Relaxed structures: Fm-3m Cu(111) on I41/amd Sn(100)

7 cells of Cu(111) on 2 of Sn(100), with [12-3] along [001]; the film is strained by +0.9% and −4.6% in the plane and +1.4% along its normal. The learned potential PET-MAD placed the film on the substrate, for up to three pairs of terminations. DFT then relaxed up to 6 Å on each side of the interface, with the rest of the substrate held and the rest of the film rigid, and the same atoms of each slab alone.

The interface (Cu42Sn16), relaxed in r2SCAN+rVV10:
58
Lattice="-6.3705 0 0 -3.1853 -5.8365 0 0 0 34.56" pbc="T T F"
Sn -6.81 -5.833 6.717
Sn -3.624 -5.833 6.717
Sn -6.809 -2.914 6.678
Sn -3.623 -2.914 6.678
Sn -4.948 -2.92 9.417
Sn -1.763 -2.92 9.417
Sn -5.422 -0.002 9.436
Sn -2.237 -0.002 9.436
Sn -6.411 -5.835 12.337
Sn -3.237 -5.833 12.317
Sn -7.144 -2.924 12.328
Sn -3.954 -2.918 12.305
Sn -4.747 -2.869 15.242
Sn -5.583 -5.782 15.28
Sn -7.97 -2.998 15.284
Sn -5.654 -0.039 15.257
Cu -5.741 -3.944 17.547
Cu -3.919 -5.612 17.583
Cu -8.008 -4.772 17.594
Cu -3.451 -3.097 17.6
Cu -5.282 -1.435 17.595
Cu -7.55 -2.268 17.72
Cu -3.01 -0.613 17.709
Cu -5.331 -5.277 19.689
Cu -3.063 -4.45 19.681
Cu -7.152 -3.641 19.701
Cu -4.893 -2.783 19.655
Cu -2.615 -1.964 19.737
Cu -6.707 -1.106 19.707
Cu -4.435 -0.286 19.709
Cu -9.038 -5.797 21.777
Cu -6.756 -4.973 21.775
Cu -4.485 -4.125 21.76
Cu -2.206 -3.307 21.78
Cu -6.307 -2.466 21.764
Cu -4.038 -1.637 21.774
Cu -1.758 -0.795 21.776
Cu -4.101 -5.491 23.851
Cu -8.196 -4.657 23.851
Cu -5.921 -3.824 23.851
Cu -3.646 -2.99 23.851
Cu -1.371 -2.156 23.851
Cu -5.466 -1.322 23.851
Cu -3.191 -0.489 23.851
Cu -5.506 -5.193 25.902
Cu -3.231 -4.359 25.902
Cu -7.326 -3.526 25.902
Cu -5.051 -2.692 25.902
Cu -2.776 -1.858 25.902
Cu -6.871 -1.024 25.902
Cu -4.596 -0.191 25.902
Cu -9.184 -5.724 27.954
Cu -6.908 -4.891 27.954
Cu -4.633 -4.057 27.954
Cu -2.358 -3.223 27.954
Cu -6.453 -2.389 27.954
Cu -4.178 -1.555 27.954
Cu -1.903 -0.722 27.954

The strained slab of Fm-3m Cu(111) alone (Cu42), relaxed in r2SCAN+rVV10:
42
Lattice="-6.3705 0 0 -3.1853 -5.8365 0 0 0 24" pbc="T T F"
Cu -3.924 -5.598 6.824
Cu -8.019 -4.765 6.824
Cu -5.744 -3.931 6.823
Cu -3.469 -3.097 6.824
Cu -7.564 -2.263 6.825
Cu -5.289 -1.429 6.823
Cu -3.013 -0.596 6.825
Cu -5.349 -5.285 8.887
Cu -3.073 -4.452 8.888
Cu -7.169 -3.618 8.888
Cu -4.894 -2.784 8.886
Cu -2.618 -1.951 8.889
Cu -6.714 -1.116 8.887
Cu -4.439 -0.283 8.887
Cu -9.048 -5.803 10.957
Cu -6.772 -4.969 10.957
Cu -4.497 -4.135 10.957
Cu -2.222 -3.302 10.958
Cu -6.318 -2.467 10.957
Cu -4.042 -1.634 10.957
Cu -1.767 -0.8 10.957
Cu -4.11 -5.494 13.03
Cu -8.206 -4.66 13.03
Cu -5.93 -3.827 13.03
Cu -3.655 -2.993 13.03
Cu -1.38 -2.159 13.03
Cu -5.475 -1.325 13.03
Cu -3.2 -0.492 13.03
Cu -5.516 -5.196 15.081
Cu -3.241 -4.362 15.081
Cu -7.336 -3.529 15.081
Cu -5.061 -2.695 15.081
Cu -2.786 -1.861 15.081
Cu -6.881 -1.027 15.081
Cu -4.606 -0.194 15.081
Cu -9.193 -5.727 17.133
Cu -6.918 -4.894 17.133
Cu -4.643 -4.06 17.133
Cu -2.368 -3.226 17.133
Cu -6.463 -2.392 17.133
Cu -4.188 -1.558 17.133
Cu -1.912 -0.725 17.133
